Relaxed structures: amorphous Co40Fe34B20Ta6

A learned potential made each cell by melting and quenching, and DFT then relaxed it at 0 K.

A cell of the glass, with its volume free (20 B, 40 Co, 34 Fe and 6 Ta atoms), relaxed in r2SCAN:
100
Lattice="10.171 0 0 0 10.171 0 0 0 10.171" pbc="T T T"
Fe 4.929 4.237 0.068
B 5.517 0.223 0.521
Co 4.353 1.978 0.597
Co 3.494 9.834 0.647
Co 2.209 5.377 0.746
Fe 9.74 4.794 0.832
Co 5.997 6.51 0.963
Fe 9.43 8.904 1.022
B 4.142 5.713 1.441
Co 7.34 0.317 1.518
Co 3.4 7.599 1.547
Fe 10.091 0.97 1.607
Co 8.647 6.672 1.64
Co 8.586 2.812 1.707
Fe 0.968 3.101 1.836
Co 6.274 2.773 2.033
Co 0.9 6.936 1.977
Fe 5.383 8.79 1.996
Co 1.423 9.186 2.039
Fe 2.466 1.238 2.111
Fe 7.199 4.98 2.197
Ta 3.578 3.631 2.455
B 1.339 4.97 2.543
Fe 4.946 0.891 2.565
Fe 7.41 8.183 2.715
B 7.711 1.56 3.24
Fe 9.533 4.965 3.323
Co 2.902 6.029 3.293
Fe 5.207 6.286 3.321
B 5.611 4.167 3.356
Co 8.925 10.017 3.474
Fe 9.637 7.768 3.632
Co 9.767 2.325 3.733
Ta 3.469 9.305 3.7
Fe 1.028 0.366 3.956
B 0.984 6.096 3.966
Co 6.59 10.117 4.092
Fe 7.755 3.611 4.159
Co 7.531 6.337 4.287
Fe 1.411 3.922 4.366
Co 3.114 1.742 4.529
Ta 5.694 2.201 4.607
Co 1.537 7.952 4.614
B 6.107 4.829 4.813
Fe 5.755 8.138 4.826
B 7.95 8.394 4.786
Co 4.042 4.231 4.92
Fe 8.401 1.427 5.465
Fe 9.733 6.082 5.632
Co 0.981 1.98 5.692
Co 9.394 3.675 5.933
Co 3.579 7.991 5.897
Ta 2.311 5.814 5.96
Ta 9.828 9.362 5.997
Co 2.162 9.926 6.043
B 2.663 3.264 6.073
Co 5.184 6.142 6.063
Fe 4.577 0.031 6.182
B 7.14 3.08 6.286
B 7.031 7.145 6.268
B 5.577 4.162 6.39
Co 7.484 5.104 6.397
Fe 7.313 9.23 6.551
Co 4.442 2.402 6.723
Co 6.54 1.205 7.039
Fe 1.119 7.775 7.314
Fe 1.078 3.768 7.424
Co 5.44 8.199 7.48
B 8.447 0.517 7.573
Fe 2.51 1.587 7.623
B 3.887 6.705 7.559
Fe 0.115 1.353 7.739
Fe 3.805 4.443 7.749
B 0.39 5.85 7.652
Fe 8.573 7.161 7.735
B 1.263 9.79 7.9
Co 8.331 2.664 7.979
Co 6.108 3.458 8.151
Fe 3.179 9.003 8.224
Co 8.981 4.856 8.364
Ta 6.229 5.943 8.443
Co 2.171 5.995 8.573
Co 4.805 0.542 8.68
Fe 9.591 9.178 8.686
B 4.313 2.599 8.827
Fe 7.039 9.829 8.928
B 0.74 4.793 9.232
B 3.075 1.238 9.538
Co 4.034 6.525 9.639
Co 10.106 2.895 9.682
Fe 2.336 3.293 9.744
Fe 10.136 6.814 9.652
Co 1.266 0.46 9.829
Co 8.816 0.985 9.769
Fe 5.247 8.44 9.817
Fe 6.591 1.94 9.926
B 8.128 5.982 9.911
Co 7.666 7.918 9.983
Co 1.78 8.201 10.011
Co 7.446 4.113 10.159

A cell of the glass, with its volume free (20 B, 40 Co, 34 Fe and 6 Ta atoms), relaxed in r2SCAN:
100
Lattice="10.1584 0 0 0 10.1584 0 0 0 10.1584" pbc="T T T"
Co 5.022 6.232 0.046
Co 5.57 3.849 0.099
Ta 2.468 6.274 0.149
Co 5.727 1.424 0.216
B 7.798 1.36 0.224
B 3.792 0.677 0.31
B 6.915 5.314 0.368
Ta 7.934 9.207 0.576
Fe 3.45 2.752 0.784
Fe 2.505 9.157 0.762
Co 5.25 9.271 0.779
B 9.862 3.356 0.868
B 9.037 7.189 0.985
Ta 1.347 1.422 1.377
Fe 7.639 3.049 1.427
Co 6.799 7.117 1.351
Fe 8.727 5.196 1.567
Co 9.087 1.146 1.662
Co 3.972 4.823 1.741
Co 1.349 4.345 1.781
Co 0.643 6.754 1.77
Fe 4.2 7.484 1.805
Fe 0.082 9.081 2
Fe 6.611 0.746 2.254
Co 4.028 0.612 2.39
Fe 5.289 2.835 2.354
Fe 6.362 4.979 2.359
B 2.096 8.058 2.447
Fe 9.943 3.03 3.001
Co 8.499 7.502 2.952
Fe 2.78 2.834 3.134
Fe 6.113 8.734 3.063
Fe 2.588 6.021 3.182
B 10.108 0.742 3.361
B 8.175 4.129 3.387
Co 1.836 10 3.363
Fe 9.978 5.509 3.628
Co 8.341 9.817 3.566
Co 7.699 2.136 3.707
Co 5.392 6.545 3.685
Co 3.569 8.329 3.887
Co 0.956 7.73 4.102
Co 4.211 4.413 4.283
Co 5.139 1.824 4.351
B 4.687 9.937 4.394
B 6.442 0.311 4.464
Co 6.439 3.937 4.588
B 7.092 7.559 4.603
Co 7.899 5.741 4.675
Fe 0.957 1.876 4.839
Fe 1.455 4.274 4.796
B 9.049 1.216 4.907
Co 3.052 0.909 5.134
B 2.966 2.982 5.211
Fe 9.106 7.816 5.238
Co 0.203 9.776 5.215
B 4.105 6.822 5.31
Co 9.151 3.417 5.397
Co 5.498 8.33 5.495
Co 2.17 6.4 5.569
Co 5.731 5.859 5.921
Fe 7.703 9.727 5.897
Fe 7.055 2.115 6.044
Fe 9.991 5.702 6.09
Ta 2.991 8.814 6.248
Fe 5.223 0.402 6.418
Co 4.414 2.606 6.477
Fe 3.577 4.836 6.545
B 5.732 4.039 6.605
Co 9.392 1.292 6.898
Fe 7.756 4.679 6.908
Fe 7.357 7.198 6.902
Co 0.63 7.88 6.934
Ta 1.77 2.654 7.212
Co 1.17 0.087 7.279
B 3.279 0.789 7.281
B 6.058 8.912 7.332
B 8.34 2.733 7.745
Fe 4.349 7.04 7.729
Co 9.952 4.023 7.768
Fe 1.586 5.756 7.919
Fe 8.869 8.773 7.935
B 9.614 6.416 8.008
Co 6.246 2.946 8.163
Ta 7.201 0.611 8.341
Co 6.149 5.438 8.395
Fe 4.163 2.092 8.732
Co 2.3 8.403 8.686
Co 4.448 9.753 8.655
Co 3.696 4.463 8.861
Co 6.231 8.069 9.107
Co 2.23 0.882 9.197
Co 9.581 2.157 9.416
Fe 8.035 3.991 9.43
Fe 8.064 6.62 9.365
Fe 0.05 10.096 9.537
Fe 1.618 3.513 9.64
Fe 0.221 7.721 9.589
B 4.062 7.998 9.724
Fe 10.151 5.285 9.849

A cell of the glass, with its volume free (20 B, 40 Co, 34 Fe and 6 Ta atoms), relaxed in r2SCAN:
100
Lattice="10.1627 0 0 0 10.1627 0 0 0 10.1627" pbc="T T T"
Fe 8.007 7.882 0.022
Co 5.879 2.392 0.323
Ta 2.226 5.15 0.272
Co 6.454 6.212 0.266
Fe 10.054 6.672 0.31
Fe 5.691 8.898 0.255
Co 4.134 0.775 0.483
Fe 4.24 6.943 0.549
B 3.442 8.927 0.476
Co 4.601 4.549 0.841
Fe 9.759 9.271 0.948
Fe 0.51 1.535 1.1
Co 2.727 2.576 1.164
Fe 7.038 4.163 1.268
Fe 1.883 7.792 1.257
B 7.565 9.416 1.254
Fe 8.457 1.064 1.588
B 1.075 3.588 1.808
Co 6.12 0.509 1.944
Fe 8.512 5.967 1.918
Co 2.339 10.131 2.005
Co 9.231 3.333 2.238
B 0.056 7.564 2.196
B 7.222 2.412 2.424
Co 0.828 5.622 2.401
Fe 6.61 7.796 2.358
Co 4.175 8.568 2.397
Fe 5.031 2.841 2.529
Co 3.321 6.111 2.609
Co 5.72 5.669 2.734
B 3.174 1.685 2.942
B 4.459 0.609 3.029
Co 2.76 3.863 3.165
Fe 0.317 9.788 3.222
Co 1.237 1.901 3.284
Fe 7.904 9.638 3.359
B 0.658 3.873 3.48
Co 1.747 7.729 3.585
B 7.591 6.112 3.723
Fe 7.128 4.033 3.752
Fe 9.102 7.573 3.846
Co 6.421 1.55 4.128
Co 9.342 4.964 4.22
Co 5.544 9.484 4.154
Ta 8.884 1.889 4.412
Fe 4.256 7.268 4.541
Co 4.553 4.793 4.618
Fe 3.994 2.368 4.731
Fe 1.995 5.586 4.733
Co 6.715 7.536 4.771
Ta 3.117 9.922 4.758
B 9.31 9.64 4.96
B 0.295 6.694 5.117
Co 1 3.306 5.345
Fe 0.939 0.902 5.472
Co 0.827 8.636 5.457
B 2.869 3.928 5.647
Co 7.452 9.809 5.698
Fe 6.485 3.387 5.944
Fe 7.662 5.53 5.894
B 8.655 3.506 6.006
Co 5.358 1.047 6.087
Co 8.994 7.673 6.272
Fe 10.057 5.084 6.424
B 3.363 5.504 6.428
Fe 5.462 5.963 6.535
Co 5.407 8.762 6.496
B 6.999 7.461 6.73
Fe 2.711 1.928 6.791
Co 1.442 6.78 6.863
Co 3.55 7.533 6.889
Co 9.539 10.148 6.901
Fe 4.421 3.621 6.974
B 3.939 0.098 7.062
Co 2.113 9.426 7.228
Ta 7.574 1.612 7.409
Fe 10.146 2.527 7.409
Co 2.035 4.286 7.569
B 1.079 0.762 7.907
Co 8.462 4.111 7.956
Fe 7.677 8.986 8.016
B 5.865 9.923 8.106
Fe 8.12 6.452 8.229
Co 4.978 1.5 8.428
B 2.97 0.769 8.507
Co 3.985 5.615 8.542
Fe 5.732 7.394 8.5
Ta 0.047 8.37 8.5
Co 0.266 5.635 8.58
Co 4.055 9.185 8.748
Ta 6.186 4.324 8.764
Co 2.336 7.486 9.116
Fe 9.524 0.742 9.218
Co 1.591 2.271 9.154
Co 3.681 3.198 9.205
Co 7.11 0.436 9.716
Fe 1.775 9.924 9.819
Fe 8.239 2.702 9.902
B 8.348 5.136 9.903
Fe 0.066 3.83 10.074

A cell of the glass, with its volume free (20 B, 40 Co, 34 Fe and 6 Ta atoms), relaxed in r2SCAN:
100
Lattice="10.1709 0 0 0 10.1709 0 0 0 10.1709" pbc="T T T"
Co 10.027 10.049 0.141
Ta 5.5 0.228 0.274
Co 9.548 3.14 0.269
B 5.002 2.524 0.441
Co 6.095 5.424 0.434
Fe 2.067 3.618 0.485
Fe 0.465 5.605 0.519
Fe 8.149 1.17 0.724
Ta 2.492 9.828 0.651
B 4.171 5.769 0.912
Fe 7.76 8.804 0.916
Fe 2.735 7.355 1.093
Fe 5.281 7.833 1.264
Co 8.008 6.586 1.371
B 2.575 5.288 1.482
Fe 1.01 1.825 1.617
Ta 0.129 7.932 1.609
Co 4.469 4.014 1.758
Fe 3.716 1.829 1.867
Co 8.019 4.149 1.863
Fe 6.325 2.387 2.207
B 8.981 10.028 2.216
Co 0.282 4.023 2.324
B 6.978 7.699 2.651
Fe 3.845 9.479 2.724
Fe 6.131 5.562 2.815
Fe 6.841 9.939 2.812
Co 8.756 1.911 2.949
Co 3.851 6.184 2.9
B 2.027 8.32 2.931
Co 0.717 10.04 2.865
B 5.083 0.971 3.13
Fe 2.468 3.833 3.099
Fe 1.499 6.155 3.05
Co 9.109 5.868 3.361
Co 8.65 8.321 3.428
Co 5.421 8.143 3.701
Co 2.696 1.385 3.781
B 9.239 3.831 3.919
Co 7.239 3.861 4.076
Co 0.576 2.355 4.153
Ta 4.719 3.119 4.341
Fe 6.771 1.426 4.529
B 4.98 6.456 4.529
Co 7.176 6.759 4.608
Fe 0.599 7.63 4.599
Co 3.234 7.765 4.647
Co 2.028 9.615 4.742
Co 4.794 0.036 4.93
Ta 9.256 0.081 4.878
Co 0.703 4.802 4.87
Fe 3.21 5.497 5.241
Co 7.028 9.073 5.371
Fe 2.341 3.176 5.514
B 8.757 7.834 5.486
B 3.39 1.264 5.643
Fe 8.821 2.486 5.578
Co 5.802 5.243 5.781
Ta 8.521 5.061 5.948
Fe 1.266 1.116 6.224
Fe 5.063 7.779 6.246
Co 6.568 3.068 6.33
B 5.057 1.553 6.351
Co 0.675 9.046 6.622
Co 3.298 9.553 6.748
Fe 7.238 0.77 6.82
Co 0.375 3.183 6.936
B 8.702 9.009 6.938
Fe 4.278 3.78 6.962
Co 10.007 6.975 6.962
Co 1.898 5.043 7.122
Fe 7.363 7.235 7.144
Fe 2.408 7.363 7.053
Co 3.153 1.805 7.506
Co 9.487 0.805 7.677
Co 4.428 6.087 7.686
Co 5.543 9.68 7.734
Fe 6.539 4.913 8.044
Fe 8.24 2.886 8.086
Co 9.54 4.914 8.176
Fe 5.49 2.073 8.357
B 2.628 3.597 8.489
B 9.884 9.136 8.456
Co 1.699 10.141 8.462
B 0.854 6.139 8.569
B 3.804 0.169 8.728
Co 7.856 9.407 8.783
B 7.221 1.102 8.951
Fe 0.915 2.109 8.989
B 1.114 4.36 8.951
Co 3.797 8.273 8.992
Fe 6.352 7.58 9.241
Fe 9.057 7.318 9.286
Fe 1.232 7.952 9.296
Fe 4.473 4.14 9.415
Co 2.684 5.776 9.434
B 4.608 6.503 9.627
Co 3.264 1.854 9.762
Fe 8.167 5.002 9.85
Co 6.87 2.969 10.051
